Relaxed surfaces of FeCoSi2 (P21)

Miller indices refer to the conventional cell with roughly a = 4.4 Å, b = 4.4 Å, c = 4.4 Å, beta = 90.1°. A slab's termination, or an adsorbate's site, needn't be the most stable one. Unless it was free, the lattice is the bulk crystal's, which may come from another functional.

A (100) slab (4 Co, 4 Fe and 8 Si atoms, net moment 1.7 μB), relaxed in RPBE:
16
Lattice="4.476 0 0 0 4.4803 0 0 0 21.8692" pbc="T T F"
Si 0.719 0.51 7.243
Co 1.559 2.744 7.271
Si 3.781 2.666 7.837
Fe 2.924 0.488 8.086
Si 1.518 1.793 9.393
Fe 0.588 3.977 9.374
Si 2.91 4.056 10.212
Co 3.851 1.734 10.318
Co 1.613 2.682 11.551
Si 0.671 0.36 11.657
Fe 2.826 0.439 12.495
Si 3.756 2.623 12.476
Fe 0.686 3.928 13.783
Si 1.543 1.75 14.033
Co 3.797 1.672 14.598
Si 2.957 3.906 14.626

A (100) slab with H added as an adsorbate (8 Co, 8 Fe, 1 H and 16 Si atoms, net moment 5.8 μB), relaxed in RPBE with the first 16 atoms held:
33
Lattice="4.476 4.4803 0 -4.476 4.4803 0 0 0 21.8692" pbc="T T F"
Co 1.559 2.744 6.021
Si -3.757 4.991 5.993
Si 0.719 4.991 5.993
Co 1.559 7.224 6.021
Si -0.695 2.666 6.587
Si -0.695 7.146 6.587
Fe -1.552 4.969 6.836
Fe 2.924 4.969 6.836
Si 1.518 1.793 8.143
Fe -3.888 3.977 8.124
Fe 0.588 3.977 8.124
Si 1.518 6.274 8.143
Si -1.566 4.056 8.962
Si 2.91 4.056 8.962
Co -0.624 1.734 9.068
Co -0.624 6.214 9.068
Co 1.604 2.686 10.3
Co 1.603 7.168 10.297
Si 0.671 4.84 10.409
Si -3.801 4.851 10.403
Si -0.731 2.62 11.232
Si -0.732 7.108 11.217
Fe -1.641 4.922 11.256
Fe 2.824 4.935 11.288
Fe -3.816 3.934 12.519
Fe 0.653 3.912 12.559
Si 1.52 6.262 12.735
Si 1.525 1.74 12.758
Si 2.951 3.944 13.434
Si -1.548 3.951 13.422
Co -0.698 6.184 13.374
Co -0.699 1.715 13.48
H 3.097 5.193 14.604

A (100) slab with H added as an adsorbate (8 Co, 8 Fe, 1 H and 16 Si atoms, net moment 3.4 μB), relaxed in RPBE with the first 16 atoms held:
33
Lattice="4.476 4.4803 0 -4.476 4.4803 0 0 0 21.8692" pbc="T T F"
Co 1.559 2.744 6.021
Si -3.757 4.991 5.993
Si 0.719 4.991 5.993
Co 1.559 7.224 6.021
Si -0.695 2.666 6.587
Si -0.695 7.146 6.587
Fe -1.552 4.969 6.836
Fe 2.924 4.969 6.836
Si 1.518 1.793 8.143
Fe -3.888 3.977 8.124
Fe 0.588 3.977 8.124
Si 1.518 6.274 8.143
Si -1.566 4.056 8.962
Si 2.91 4.056 8.962
Co -0.624 1.734 9.068
Co -0.624 6.214 9.068
Co 1.605 2.688 10.314
Co 1.613 7.164 10.301
Si -3.803 4.846 10.404
Si 0.667 4.84 10.42
Si -0.704 2.626 11.215
Fe -1.647 4.911 11.244
Si -0.725 7.095 11.221
Fe 2.823 4.913 11.252
Fe -3.804 3.933 12.524
Fe 0.69 3.932 12.586
Si 1.579 6.288 12.715
Si 1.559 1.742 12.803
Co -0.682 1.68 13.322
Co -0.64 6.111 13.343
Si -1.559 3.885 13.36
Si 2.968 3.895 13.37
H 0.563 5.072 13.879

A (100) slab with H added as an adsorbate (8 Co, 8 Fe, 1 H and 16 Si atoms, net moment 4 μB), relaxed in RPBE with the first 16 atoms held:
33
Lattice="4.476 4.4803 0 -4.476 4.4803 0 0 0 21.8692" pbc="T T F"
Co 1.559 2.744 6.021
Si -3.757 4.991 5.993
Si 0.719 4.991 5.993
Co 1.559 7.224 6.021
Si -0.695 2.666 6.587
Si -0.695 7.146 6.587
Fe -1.552 4.969 6.836
Fe 2.924 4.969 6.836
Si 1.518 1.793 8.143
Fe -3.888 3.977 8.124
Fe 0.588 3.977 8.124
Si 1.518 6.274 8.143
Si -1.566 4.056 8.962
Si 2.91 4.056 8.962
Co -0.624 1.734 9.068
Co -0.624 6.214 9.068
Co 1.608 2.683 10.301
Co 1.597 7.166 10.318
Si -3.801 4.847 10.405
Si 0.674 4.845 10.404
Si -0.726 2.626 11.213
Fe 2.846 4.908 11.24
Si -0.723 7.099 11.225
Fe -1.658 4.914 11.257
Fe 0.673 3.936 12.528
Fe -3.807 3.936 12.6
Si 1.537 1.786 12.748
Si 1.535 6.189 12.772
Co -0.7 1.692 13.325
Co -0.696 6.163 13.333
Si -1.525 3.912 13.373
Si 2.928 3.914 13.372
H -3.202 3.99 14.064
